Relaxed structures from a DFT study of C on P's site at the coherent twin boundary on (111) in GaP (F-43m); a rotation twin

They can include metastable forms, forms that only their symmetry keeps from distorting, and reference structures, such as a clean host or a free molecule. Many lattices were held, and may come from another functional. Learned potentials proposed many of the starting structures, and made any amorphous part.

A periodic cell with the fault and a point defect at one site (1 C, 144 Ga and 143 P atoms, charge -1), relaxed in r2SCAN:
288
Lattice="11.5961 -6.695 0 0 13.3901 0 0 0 37.8991" pbc="T T T"
Ga 5.798 -3.344 0.008
Ga 9.667 -3.347 0.008
Ga 0.004 0.002 0.012
Ga 7.73 0.002 0.01
Ga 9.662 3.348 0.008
Ga 0.003 6.693 0.009
Ga 3.866 6.693 0.011
Ga 7.73 6.694 0.008
Ga 1.934 10.045 0.008
Ga 3.867 0.023 0.051
Ga 1.954 3.337 0.051
Ga 5.779 3.336 0.052
P 5.799 -3.346 2.367
P 9.666 -3.347 2.367
P 0.011 0.006 2.369
P 7.723 0.006 2.368
P 3.867 0.052 2.416
P 1.979 3.322 2.417
P 5.754 3.322 2.417
P 9.663 3.348 2.367
P 0.002 6.694 2.368
P 3.867 6.685 2.368
P 7.731 6.694 2.367
P 1.935 10.044 2.367
Ga 9.656 -1.11 3.148
Ga 9.673 5.585 3.148
Ga 3.866 8.917 3.148
Ga 7.732 -4.463 3.155
Ga 1.953 -1.112 3.161
Ga 5.781 -1.111 3.161
Ga 0.014 2.247 3.161
Ga 7.719 2.247 3.161
Ga 1.928 5.562 3.162
Ga 5.806 5.561 3.161
Ga 0.001 8.927 3.155
Ga 3.866 2.232 3.475
P 7.732 -4.463 5.517
P 1.963 -1.05 5.517
P 9.658 -1.111 5.511
P 5.77 -1.049 5.517
P 0.074 2.224 5.518
C 3.866 2.232 5.509
P 7.66 2.225 5.517
P 1.977 5.521 5.518
P 5.758 5.521 5.517
P 9.673 5.584 5.511
P 0.001 8.926 5.517
P 3.867 8.919 5.511
Ga 2.202 1.27 6.183
Ga 5.532 1.271 6.183
Ga 3.868 4.154 6.183
Ga 9.706 -5.564 6.281
Ga 3.867 -2.225 6.271
Ga 7.699 -2.202 6.281
Ga 9.623 1.131 6.281
Ga 0.007 4.46 6.271
Ga 7.727 4.461 6.271
Ga 1.942 7.768 6.281
Ga 5.791 7.769 6.281
Ga 0.035 11.186 6.281
P 9.67 -5.576 8.65
P 3.865 -2.225 8.648
P 7.724 -2.229 8.65
P 1.963 1.133 8.591
P 5.769 1.133 8.591
P 9.658 1.119 8.65
P 3.866 4.428 8.591
P 0.007 4.459 8.648
P 7.725 4.46 8.648
P 5.798 7.803 8.65
P 1.933 7.802 8.65
P 0.007 11.162 8.65
Ga 9.666 -3.341 9.432
Ga 0.033 0.018 9.401
Ga 3.866 0.019 9.434
Ga 7.699 0.018 9.4
Ga 11.591 -0.007 9.433
Ga 1.95 3.338 9.434
Ga 5.782 3.338 9.435
Ga 9.661 3.354 9.432
Ga 3.866 6.657 9.4
Ga 7.736 6.689 9.432
Ga 1.94 10.04 9.432
Ga 5.791 10.04 9.432
P 9.66 -3.345 11.819
P 0.01 0.005 11.799
P 3.865 -0.001 11.823
P 7.719 0.005 11.799
P 11.591 -0.002 11.82
P 1.932 3.347 11.823
P 5.798 3.347 11.823
P 9.665 3.35 11.819
P 3.864 6.682 11.799
P 7.734 6.694 11.819
P 1.934 10.038 11.819
P 5.794 10.038 11.819
Ga 9.67 -5.58 12.598
Ga 7.725 -2.226 12.597
Ga 11.595 -2.233 12.607
Ga 1.934 1.116 12.608
Ga 5.795 1.116 12.608
Ga 9.654 1.115 12.598
Ga 3.864 4.46 12.608
Ga 7.73 4.463 12.606
Ga 1.935 7.803 12.598
Ga 5.793 7.803 12.598
Ga 0.003 11.164 12.598
Ga 3.864 11.158 12.607
P 9.665 -5.581 14.973
P 7.728 -2.23 14.973
P 11.594 -2.232 14.98
P 1.931 1.115 14.981
P 5.797 1.115 14.981
P 9.659 1.114 14.973
P 3.864 4.463 14.981
P 7.73 4.463 14.98
P 1.933 7.808 14.973
P 5.795 7.808 14.973
P 0 11.16 14.973
P 3.864 11.157 14.98
Ga 11.595 -4.464 15.766
Ga 5.796 -1.117 15.766
Ga 9.66 -1.117 15.764
Ga 3.864 2.231 15.767
Ga 7.729 2.231 15.766
Ga 11.594 2.231 15.757
Ga 1.931 5.578 15.766
Ga 5.797 5.578 15.766
Ga 9.663 5.579 15.764
Ga 3.863 8.924 15.764
Ga 7.73 8.925 15.757
Ga 1.931 12.273 15.767
P 11.594 -4.464 18.14
P 5.796 -1.117 18.139
P 9.661 -1.117 18.138
P 3.864 2.231 18.141
P 7.729 2.231 18.14
P 11.594 2.231 18.133
P 1.93 5.579 18.14
P 5.796 5.578 18.14
P 9.663 5.579 18.138
P 3.864 8.925 18.138
P 7.729 8.926 18.133
P 1.931 12.273 18.14
Ga 9.66 -3.349 18.927
Ga 3.864 -0.001 18.929
Ga 7.729 -0.001 18.929
Ga 11.593 0 18.927
Ga 1.93 3.347 18.929
Ga 5.797 3.347 18.929
Ga 9.663 3.347 18.927
Ga 3.864 6.694 18.929
Ga 7.73 6.695 18.926
Ga 11.595 6.694 18.929
Ga 1.93 10.041 18.927
Ga 5.797 10.04 18.926
P 9.661 -3.349 21.299
P 3.863 -0.001 21.3
P 7.729 -0.001 21.3
P 11.594 -0.001 21.299
P 1.93 3.346 21.3
P 5.796 3.346 21.3
P 9.662 3.346 21.299
P 3.863 6.694 21.3
P 7.729 6.694 21.298
P 11.594 6.694 21.3
P 1.93 10.041 21.299
P 5.796 10.041 21.299
Ga 7.729 -2.233 22.091
Ga 11.594 -2.233 22.09
Ga 1.931 1.115 22.091
Ga 5.796 1.114 22.091
Ga 9.661 1.115 22.091
Ga 3.863 4.462 22.091
Ga 7.729 4.462 22.09
Ga 11.595 4.462 22.091
Ga 1.931 7.809 22.091
Ga 5.797 7.809 22.091
Ga 9.661 7.81 22.091
Ga 3.863 11.157 22.09
P 9.662 -5.58 24.46
P 7.729 -2.233 24.46
P 11.595 -2.232 24.46
P 1.931 1.115 24.461
P 5.797 1.115 24.461
P 9.662 1.115 24.46
P 3.864 4.462 24.46
P 7.729 4.463 24.46
P 11.595 4.463 24.461
P 1.931 7.81 24.46
P 5.797 7.81 24.46
P 3.864 11.157 24.46
Ga 11.595 -4.464 25.253
Ga 5.797 -1.116 25.253
Ga 9.662 -1.117 25.253
Ga 3.864 2.231 25.253
Ga 7.73 2.231 25.253
Ga 11.595 2.231 25.253
Ga 1.932 5.578 25.253
Ga 5.797 5.579 25.253
Ga 9.662 5.578 25.253
Ga 3.864 8.925 25.253
Ga 7.73 8.926 25.253
Ga 1.932 12.273 25.253
P 7.73 -4.464 27.62
P 1.932 -1.116 27.62
P 5.798 -1.116 27.62
P 9.663 -1.116 27.62
P 0 2.231 27.62
P 3.865 2.231 27.619
P 7.73 2.231 27.62
P 1.932 5.579 27.62
P 5.797 5.579 27.62
P 9.663 5.578 27.62
P -0.001 8.926 27.62
P 3.865 8.926 27.62
Ga 5.797 -3.348 28.419
Ga 9.663 -3.348 28.42
Ga 3.865 -0.001 28.419
Ga 7.731 -0.001 28.421
Ga 1.932 3.347 28.419
Ga 5.797 3.347 28.419
Ga 9.663 3.347 28.42
Ga 0 6.694 28.42
Ga 3.865 6.695 28.421
Ga 7.73 6.694 28.42
Ga 1.933 10.042 28.42
Ga -0.001 13.389 28.421
P 5.799 -3.347 30.797
P 9.665 -3.348 30.797
P 3.866 0 30.797
P 7.733 -0.001 30.8
P 1.934 3.347 30.797
P 5.798 3.348 30.796
P 9.663 3.347 30.797
P 0.002 6.695 30.797
P 3.866 6.697 30.8
P 7.731 6.694 30.797
P 1.933 10.043 30.797
P -0.001 13.389 30.8
Ga 7.732 -4.463 31.593
Ga 1.934 -1.115 31.596
Ga 5.799 -1.115 31.596
Ga 9.667 -1.117 31.598
Ga 0.002 2.232 31.596
Ga 3.866 2.231 31.594
Ga 7.731 2.232 31.596
Ga 1.934 5.579 31.596
Ga 5.799 5.579 31.596
Ga 9.662 5.577 31.598
Ga 0.001 8.927 31.594
Ga 3.866 8.93 31.598
P 7.733 -4.463 33.955
P 1.934 -1.114 33.959
P 5.799 -1.114 33.959
P 9.671 -1.119 33.961
P 0.003 2.231 33.959
P 3.867 2.232 33.956
P 7.731 2.231 33.959
P 1.935 5.579 33.959
P 5.798 5.579 33.959
P 9.659 5.576 33.961
P 0.002 8.927 33.955
P 3.867 8.934 33.961
Ga 9.665 -5.58 34.752
Ga 3.867 -2.223 34.765
Ga 7.733 -2.231 34.751
Ga 1.936 1.118 34.758
Ga 5.797 1.117 34.757
Ga 9.665 1.115 34.751
Ga 0.008 4.46 34.765
Ga 3.867 4.461 34.757
Ga 7.725 4.46 34.765
Ga 1.935 7.812 34.751
Ga 5.799 7.812 34.751
Ga 0 11.159 34.752
P 9.665 -5.58 37.112
P 3.866 -2.213 37.131
P 7.733 -2.231 37.112
P 1.937 1.118 37.12
P 5.796 1.118 37.119
P 9.665 1.115 37.112
P 0.017 4.455 37.131
P 3.867 4.461 37.119
P 7.716 4.455 37.131
P 1.935 7.812 37.112
P 5.798 7.813 37.112
P -0.001 11.16 37.112

A periodic cell with the fault and a point defect at one site (1 C, 144 Ga and 143 P atoms, charge -1), relaxed in r2SCAN:
288
Lattice="11.5961 -6.695 0 0 13.3901 0 0 0 37.8991" pbc="T T T"
P 9.661 -3.348 2.362
P 3.863 -0.001 2.361
P 7.729 -0.001 2.361
P 11.594 0 2.361
P 1.931 3.347 2.361
P 5.796 3.347 2.36
P 9.662 3.347 2.362
P 3.863 6.695 2.361
P 7.729 6.695 2.362
P 11.594 6.694 2.36
P 1.93 10.042 2.362
P 5.796 10.042 2.361
Ga 11.594 -4.464 3.155
Ga 5.796 -1.116 3.155
Ga 9.662 -1.116 3.156
Ga 3.863 2.231 3.155
Ga 7.729 2.231 3.155
Ga 11.594 2.231 3.158
Ga 1.931 5.579 3.155
Ga 5.796 5.579 3.155
Ga 9.661 5.579 3.156
Ga 3.863 8.926 3.156
Ga 7.729 8.926 3.158
Ga 1.931 12.274 3.155
P 1.931 -1.116 5.521
P 5.797 -1.117 5.521
P 9.663 -1.117 5.522
P -0.001 2.23 5.52
P 3.864 2.231 5.521
P 7.729 2.231 5.521
P 11.595 2.231 5.525
P 1.932 5.578 5.521
P 5.797 5.578 5.521
P 9.662 5.578 5.521
P 3.864 8.926 5.521
P 7.729 8.926 5.525
Ga 3.864 -2.231 6.317
Ga 7.73 -2.23 6.319
Ga 1.932 1.115 6.316
Ga 5.797 1.115 6.317
Ga 9.661 1.114 6.319
Ga 0 4.461 6.317
Ga 3.864 4.463 6.317
Ga 7.729 4.462 6.317
Ga 1.934 7.809 6.319
Ga 5.796 7.809 6.319
Ga 9.663 7.81 6.319
Ga -0.001 11.159 6.319
P 9.666 -5.581 8.682
P 3.865 -2.23 8.679
P 7.73 -2.229 8.682
P 1.934 1.116 8.679
P 5.796 1.116 8.679
P 9.659 1.114 8.682
P 0.001 4.461 8.679
P 3.865 4.461 8.679
P 7.728 4.461 8.679
P 1.935 7.808 8.682
P 5.795 7.808 8.682
P 0 11.161 8.682
Ga 9.663 -3.348 9.479
Ga 0.006 0.003 9.492
Ga 3.865 0.002 9.485
Ga 7.724 0.003 9.493
Ga 1.935 3.345 9.485
Ga 5.796 3.345 9.485
Ga 9.663 3.347 9.479
Ga -0.001 6.694 9.479
Ga 3.865 6.687 9.493
Ga 7.731 6.694 9.479
Ga 1.933 10.041 9.479
Ga 5.797 10.041 9.479
P 9.664 -3.346 11.851
P 0.016 0.008 11.869
P 3.866 0.002 11.858
P 7.715 0.009 11.87
P 1.936 3.345 11.858
P 5.796 3.345 11.858
P 9.664 3.349 11.851
P -0.001 6.693 11.851
P 3.866 6.676 11.869
P 7.733 6.693 11.851
P 1.935 10.041 11.851
P 5.797 10.041 11.851
Ga 9.666 -5.58 12.647
Ga 7.73 -2.23 12.647
Ga 9.661 1.115 12.647
Ga 1.934 7.808 12.647
Ga 5.798 7.808 12.647
Ga 0.002 11.159 12.647
Ga 3.866 -2.23 12.651
Ga 1.953 1.126 12.691
Ga 5.778 1.127 12.691
Ga 3.866 4.439 12.691
Ga 0.003 4.461 12.651
Ga 7.73 4.461 12.651
P 9.666 -5.58 15.005
P 3.867 -2.221 15.007
P 7.732 -2.231 15.005
P 9.664 1.115 15.005
P 0.011 4.457 15.007
P 7.723 4.458 15.007
P 1.935 7.809 15.005
P 5.799 7.809 15.005
P 0.002 11.159 15.005
P 1.979 1.141 15.055
P 5.755 1.142 15.055
P 3.867 4.411 15.055
Ga 7.732 -4.464 15.793
Ga 1.928 -1.098 15.799
Ga 5.806 -1.098 15.799
Ga 9.673 -1.121 15.786
Ga 0.014 2.216 15.799
Ga 7.72 2.217 15.799
Ga 1.954 5.575 15.799
Ga 5.781 5.575 15.799
Ga 9.657 5.574 15.786
Ga 0.002 8.926 15.793
Ga 3.867 8.936 15.786
Ga 3.867 2.231 16.113
P 9.674 -1.12 18.149
C 3.869 2.232 18.146
P 9.659 5.575 18.149
P 3.868 8.936 18.149
P 7.733 -4.463 18.155
P 1.978 -1.057 18.155
P 5.759 -1.057 18.155
P 0.075 2.239 18.155
P 7.662 2.239 18.155
P 1.966 5.513 18.155
P 5.772 5.514 18.155
P 0.003 8.926 18.155
Ga 3.868 0.31 18.82
Ga 2.204 3.193 18.82
Ga 5.533 3.193 18.82
Ga 9.707 -3.362 18.919
Ga 5.793 -3.304 18.919
Ga 0.008 0.003 18.91
Ga 7.729 0.003 18.91
Ga 9.626 3.333 18.919
Ga 0.037 6.666 18.919
Ga 3.869 6.689 18.91
Ga 7.701 6.667 18.92
Ga 1.943 10.085 18.919
P 3.868 0.035 21.228
P 1.966 3.33 21.228
P 5.771 3.331 21.228
P 9.673 -3.351 21.289
P 5.801 -3.34 21.289
P 0.009 0.003 21.288
P 7.727 0.004 21.288
P 9.659 3.344 21.289
P 0.009 6.691 21.289
P 3.868 6.688 21.288
P 7.727 6.691 21.289
P 1.935 10.05 21.289
Ga 3.868 -2.194 22.034
Ga 0.036 4.444 22.034
Ga 7.701 4.445 22.034
Ga 7.739 -2.227 22.067
Ga 1.952 1.125 22.067
Ga 5.784 1.126 22.067
Ga 9.664 1.109 22.067
Ga 3.868 4.444 22.067
Ga 11.593 4.468 22.067
Ga 1.942 7.813 22.067
Ga 5.794 7.813 22.067
Ga 9.667 7.804 22.067
P 3.867 -2.219 24.421
P 7.734 -2.232 24.442
P 1.935 1.116 24.443
P 5.799 1.117 24.443
P 9.667 1.114 24.442
P 0.013 4.457 24.42
P 3.867 4.462 24.443
P 7.721 4.457 24.421
P 1.935 7.813 24.442
P 5.799 7.813 24.442
P 9.664 7.809 24.442
P -0.001 11.159 24.442
Ga 7.732 -4.463 25.226
Ga 1.935 -1.114 25.224
Ga 5.799 -1.114 25.223
Ga 9.675 -1.122 25.216
Ga 0.003 2.232 25.224
Ga 3.867 2.231 25.23
Ga 7.731 2.231 25.224
Ga 1.935 5.577 25.223
Ga 5.798 5.578 25.224
Ga 9.655 5.573 25.216
Ga 0.002 8.927 25.226
Ga 3.866 8.938 25.216
P 7.731 -4.463 27.601
P 1.933 -1.116 27.598
P 5.798 -1.116 27.598
P 9.668 -1.118 27.593
P 0 2.232 27.598
P 3.866 2.232 27.603
P 7.731 2.232 27.598
P 1.933 5.579 27.598
P 5.799 5.579 27.598
P 9.66 5.577 27.593
P 0.001 8.927 27.601
P 3.866 8.931 27.593
Ga 5.798 -3.347 28.393
Ga 9.664 -3.348 28.392
Ga 3.866 0 28.393
Ga 7.733 -0.001 28.387
Ga 1.933 3.348 28.393
Ga 5.799 3.348 28.394
Ga 9.663 3.347 28.392
Ga 0 6.695 28.393
Ga 3.866 6.698 28.387
Ga 7.731 6.695 28.392
Ga 11.594 6.694 28.387
Ga 1.933 10.043 28.392
P 11.595 -6.695 30.774
P 5.797 -3.348 30.778
P 9.663 -3.347 30.777
P 3.865 0 30.778
P 7.731 0 30.774
P 1.932 3.348 30.778
P 5.798 3.348 30.779
P 9.663 3.348 30.777
P -0.001 6.695 30.778
P 3.865 6.696 30.774
P 7.73 6.695 30.777
P 1.932 10.043 30.777
Ga 7.73 -4.463 31.568
Ga 1.931 -1.116 31.568
Ga 5.798 -1.115 31.568
Ga 9.662 -1.116 31.568
Ga -0.001 2.231 31.568
Ga 3.864 2.232 31.569
Ga 7.731 2.231 31.568
Ga 1.933 5.58 31.568
Ga 5.797 5.58 31.568
Ga 9.663 5.579 31.568
Ga -0.001 8.927 31.568
Ga 3.864 8.927 31.568
P 7.729 -4.463 33.938
P 11.595 -4.464 33.938
P 1.931 -1.116 33.938
P 5.797 -1.116 33.938
P 9.662 -1.116 33.939
P 3.864 2.232 33.939
P 7.729 2.231 33.938
P 11.595 2.232 33.938
P 1.931 5.58 33.938
P 5.796 5.579 33.938
P 9.662 5.579 33.938
P 3.864 8.927 33.939
Ga 9.662 -5.579 34.73
Ga 3.864 -2.231 34.729
Ga 7.729 -2.232 34.73
Ga 11.595 -2.232 34.729
Ga 1.931 1.116 34.729
Ga 5.797 1.116 34.729
Ga 9.662 1.116 34.73
Ga 3.864 4.464 34.729
Ga 7.729 4.464 34.729
Ga 11.595 4.463 34.73
Ga 1.931 7.811 34.73
Ga 5.797 7.811 34.73
P 7.729 -2.232 37.099
P 11.594 -2.232 37.099
P 1.93 1.116 37.099
P 5.796 1.116 37.099
P 9.661 1.116 37.099
P 3.863 4.463 37.099
P 7.729 4.463 37.099
P 11.594 4.463 37.099
P 1.93 7.811 37.099
P 5.796 7.811 37.099
P 9.661 7.811 37.099
P 3.863 11.158 37.099
Ga 9.661 -3.348 37.893
Ga 3.863 0 37.892
Ga 7.729 0 37.892
Ga 11.594 0 37.893
Ga 1.931 3.347 37.892
Ga 5.796 3.347 37.892
Ga 9.662 3.347 37.893
Ga 3.863 6.695 37.892
Ga 7.729 6.695 37.893
Ga 11.594 6.695 37.892
Ga 1.931 10.042 37.893
Ga 5.796 10.042 37.892

A periodic cell with the fault and a point defect at one site (1 C, 144 Ga and 143 P atoms, charge -1), relaxed in r2SCAN:
288
Lattice="11.5961 -6.695 0 0 13.3901 0 0 0 37.8991" pbc="T T T"
Ga 9.654 -3.368 0.005
Ga 3.85 0.013 0.005
Ga 7.729 -0.002 -0.001
Ga 1.937 3.327 0.005
Ga 9.68 3.349 0.005
Ga 3.863 6.693 -0.001
Ga 7.74 6.707 0.005
Ga 1.911 10.044 0.005
Ga 11.593 6.693 0.318
P 9.702 -3.407 2.362
P 3.79 -0.009 2.362
P 7.728 -0.001 2.362
P 11.593 -0.011 2.355
P 1.887 3.287 2.362
P 5.803 3.35 2.355
P 9.69 3.412 2.361
P 3.863 6.693 2.362
P 7.799 6.686 2.362
C 11.593 6.694 2.352
P 5.787 10.046 2.355
P 1.9 10.106 2.362
Ga 11.593 -4.774 3.026
Ga 9.929 5.733 3.026
Ga 1.661 12.427 3.026
Ga 9.669 -1.16 3.126
Ga 5.753 -1.102 3.126
Ga 3.857 2.227 3.116
Ga 11.593 2.236 3.116
Ga 7.761 2.259 3.126
Ga 1.922 5.535 3.126
Ga 5.837 5.592 3.126
Ga 7.733 8.922 3.116
Ga 3.829 8.954 3.126
P 11.593 -4.498 5.434
P 9.691 5.596 5.434
P 1.9 12.291 5.435
P 5.789 -1.113 5.495
P 9.661 -1.124 5.495
P 3.856 2.228 5.494
P 7.734 2.235 5.495
P 11.593 2.238 5.494
P 1.929 5.571 5.495
P 5.802 5.582 5.495
P 3.856 8.93 5.495
P 7.734 8.923 5.494
Ga 11.593 -2.27 6.241
Ga 7.761 4.482 6.241
Ga 3.83 11.177 6.241
Ga 7.723 -2.236 6.273
Ga 1.913 1.106 6.273
Ga 5.794 1.122 6.273
Ga 9.667 1.114 6.273
Ga 3.867 4.458 6.273
Ga 11.593 4.482 6.273
Ga 1.924 7.809 6.273
Ga 5.797 7.817 6.273
Ga 9.677 7.801 6.273
P 9.663 -5.579 8.648
P 3.852 -2.224 8.627
P 7.727 -2.231 8.647
P 11.594 -2.244 8.627
P 1.93 1.116 8.648
P 5.797 1.119 8.647
P 9.663 1.115 8.647
P 3.866 4.464 8.647
P 7.74 4.471 8.626
P 11.594 4.466 8.648
P 1.93 7.81 8.647
P 5.795 7.814 8.647
Ga 11.595 -6.694 9.442
Ga 5.787 -3.341 9.427
Ga 9.662 -3.349 9.435
Ga 3.862 0.002 9.435
Ga 7.729 0.001 9.436
Ga 11.595 -0.01 9.427
Ga 1.931 3.346 9.435
Ga 9.663 3.35 9.434
Ga 5.806 3.354 9.427
Ga 3.864 6.696 9.436
Ga 7.732 6.697 9.434
Ga 1.93 10.045 9.435
P 5.794 -3.344 11.817
P 9.663 -3.345 11.822
P 0 0.002 11.828
P 3.865 0.002 11.822
P 7.731 0.002 11.823
P 1.933 3.35 11.822
P 9.663 3.349 11.822
P 5.801 3.351 11.817
P 0 6.693 11.817
P 3.865 6.697 11.823
P 7.73 6.697 11.822
P 1.933 10.044 11.822
Ga 9.662 -5.577 12.613
Ga 3.864 -2.229 12.612
Ga 7.729 -2.23 12.609
Ga 1.934 1.118 12.612
Ga 5.798 1.119 12.609
Ga 9.665 1.116 12.609
Ga 0 4.464 12.612
Ga 3.867 4.465 12.609
Ga 7.732 4.466 12.612
Ga 1.931 7.811 12.609
Ga 5.798 7.814 12.609
Ga 0 11.159 12.613
P 9.665 -5.576 14.985
P 3.867 -2.229 14.984
P 7.731 -2.229 14.982
P 1.934 1.119 14.984
P 5.8 1.119 14.982
P 9.666 1.118 14.982
P 0.002 4.466 14.984
P 3.868 4.466 14.982
P 7.732 4.466 14.984
P 1.934 7.813 14.982
P 5.799 7.814 14.982
P 0.001 11.161 14.985
Ga 7.732 -4.461 15.773
Ga 1.934 -1.113 15.773
Ga 5.799 -1.112 15.772
Ga 9.664 -1.114 15.772
Ga 0.001 2.234 15.773
Ga 3.867 2.234 15.773
Ga 7.733 2.234 15.772
Ga 1.935 5.581 15.772
Ga 5.8 5.583 15.772
Ga 9.665 5.582 15.773
Ga 0.002 8.929 15.773
Ga 3.866 8.929 15.772
P 7.733 -4.461 18.145
P 1.935 -1.113 18.145
P 5.801 -1.113 18.144
P 9.666 -1.113 18.144
P 0.003 2.234 18.145
P 3.869 2.235 18.145
P 7.734 2.234 18.144
P 1.936 5.582 18.144
P 5.801 5.582 18.144
P 9.666 5.582 18.145
P 0.003 8.929 18.144
P 3.868 8.929 18.144
Ga 5.801 -3.345 18.935
Ga 9.666 -3.345 18.936
Ga 0.003 0.003 18.936
Ga 3.868 0.003 18.936
Ga 7.734 0.003 18.936
Ga 9.666 3.35 18.936
Ga 1.936 3.35 18.936
Ga 5.801 3.35 18.935
Ga 0.003 6.697 18.935
Ga 3.868 6.698 18.936
Ga 7.733 6.698 18.936
Ga 1.936 10.045 18.936
P 5.802 -3.345 21.305
P 9.667 -3.345 21.306
P 0.004 0.002 21.305
P 3.869 0.002 21.306
P 7.735 0.002 21.306
P 1.937 3.35 21.305
P 5.802 3.35 21.305
P 9.667 3.349 21.305
P 0.004 6.697 21.305
P 3.869 6.697 21.306
P 7.734 6.697 21.305
P 1.936 10.044 21.305
Ga 9.667 -5.577 22.098
Ga 3.869 -2.23 22.098
Ga 7.734 -2.23 22.099
Ga 1.936 1.118 22.098
Ga 5.802 1.118 22.099
Ga 9.667 1.118 22.099
Ga 0.004 4.465 22.098
Ga 3.869 4.465 22.099
Ga 7.734 4.465 22.098
Ga 1.936 7.813 22.099
Ga 5.802 7.813 22.099
Ga 0.004 11.16 22.098
P 9.667 -5.578 24.466
P 3.869 -2.231 24.466
P 7.734 -2.231 24.467
P 1.936 1.117 24.466
P 5.802 1.117 24.467
P 9.667 1.116 24.467
P 0.004 4.465 24.466
P 3.869 4.464 24.467
P 7.734 4.464 24.466
P 1.936 7.811 24.467
P 5.802 7.812 24.467
P 0.004 11.159 24.466
Ga 7.735 -4.463 25.26
Ga 1.936 -1.115 25.26
Ga 5.801 -1.115 25.261
Ga 9.667 -1.115 25.261
Ga 0.003 2.233 25.26
Ga 3.868 2.232 25.26
Ga 7.734 2.232 25.261
Ga 1.936 5.58 25.261
Ga 5.802 5.58 25.261
Ga 9.666 5.58 25.26
Ga 0.003 8.928 25.26
Ga 3.869 8.928 25.261
P 7.734 -4.464 27.625
P 1.935 -1.116 27.624
P 5.8 -1.117 27.626
P 9.667 -1.116 27.626
P 0.002 2.231 27.624
P 3.867 2.23 27.625
P 7.732 2.232 27.626
P 1.934 5.579 27.626
P 5.801 5.578 27.626
P 9.666 5.579 27.624
P 0.002 8.927 27.625
P 3.868 8.927 27.626
Ga 5.803 -3.35 28.429
Ga 9.666 -3.349 28.427
Ga 0.002 -0.001 28.425
Ga 3.867 -0.001 28.427
Ga 7.733 -0.001 28.425
Ga 1.934 3.346 28.427
Ga 5.798 3.345 28.428
Ga 9.666 3.347 28.427
Ga 0.002 6.697 28.428
Ga 3.867 6.694 28.424
Ga 7.734 6.694 28.427
Ga 1.935 10.042 28.427
P 9.666 -3.35 30.803
P 3.864 -0.003 30.802
P 7.731 -0.002 30.799
P 1.932 3.345 30.803
P 5.793 3.342 30.805
P 9.664 3.347 30.802
P 0.001 6.7 30.805
P 3.866 6.693 30.799
P 7.733 6.692 30.802
P 1.934 10.043 30.802
P 5.805 10.037 30.805
P 0.001 13.388 30.8
Ga 5.799 -1.119 31.597
Ga 9.665 -1.117 31.597
Ga 0.001 2.227 31.604
Ga 3.859 2.226 31.611
Ga 7.73 2.23 31.597
Ga 1.933 5.578 31.597
Ga 5.799 5.576 31.597
Ga 9.666 5.578 31.604
Ga 0.001 8.933 31.611
Ga 3.867 8.925 31.597
Ga 7.739 8.921 31.611
Ga 1.931 12.274 31.604
P 11.595 -4.469 33.964
P 5.797 -1.12 33.957
P 9.664 -1.117 33.957
P 3.848 2.22 33.975
P 7.728 2.229 33.956
P 1.93 5.578 33.957
P 5.797 5.575 33.956
P 9.665 5.578 33.964
P -0.001 8.943 33.975
P 3.866 8.925 33.956
P 7.745 8.915 33.975
P 1.929 12.273 33.964
Ga 7.731 -2.236 34.751
Ga 1.911 1.102 34.795
Ga 5.794 1.113 34.751
Ga 9.664 1.116 34.751
Ga -0.001 4.458 34.754
Ga 3.863 4.459 34.751
Ga 7.732 4.462 34.754
Ga 11.595 4.484 34.795
Ga 1.931 7.811 34.751
Ga 5.799 7.808 34.751
Ga 9.682 7.797 34.794
Ga 3.862 11.157 34.754
P 7.728 -2.235 37.11
P 11.593 -2.245 37.112
P 5.795 1.113 37.11
P 9.662 1.114 37.11
P 3.862 4.46 37.11
P 7.738 4.466 37.112
P 1.93 7.809 37.11
P 5.797 7.809 37.11
P 3.853 11.162 37.112
P 1.885 1.088 37.16
P 11.594 4.513 37.16
P 9.705 7.783 37.16
Ga 11.594 -0.012 37.891
Ga 5.804 3.35 37.891
Ga 5.787 10.045 37.891
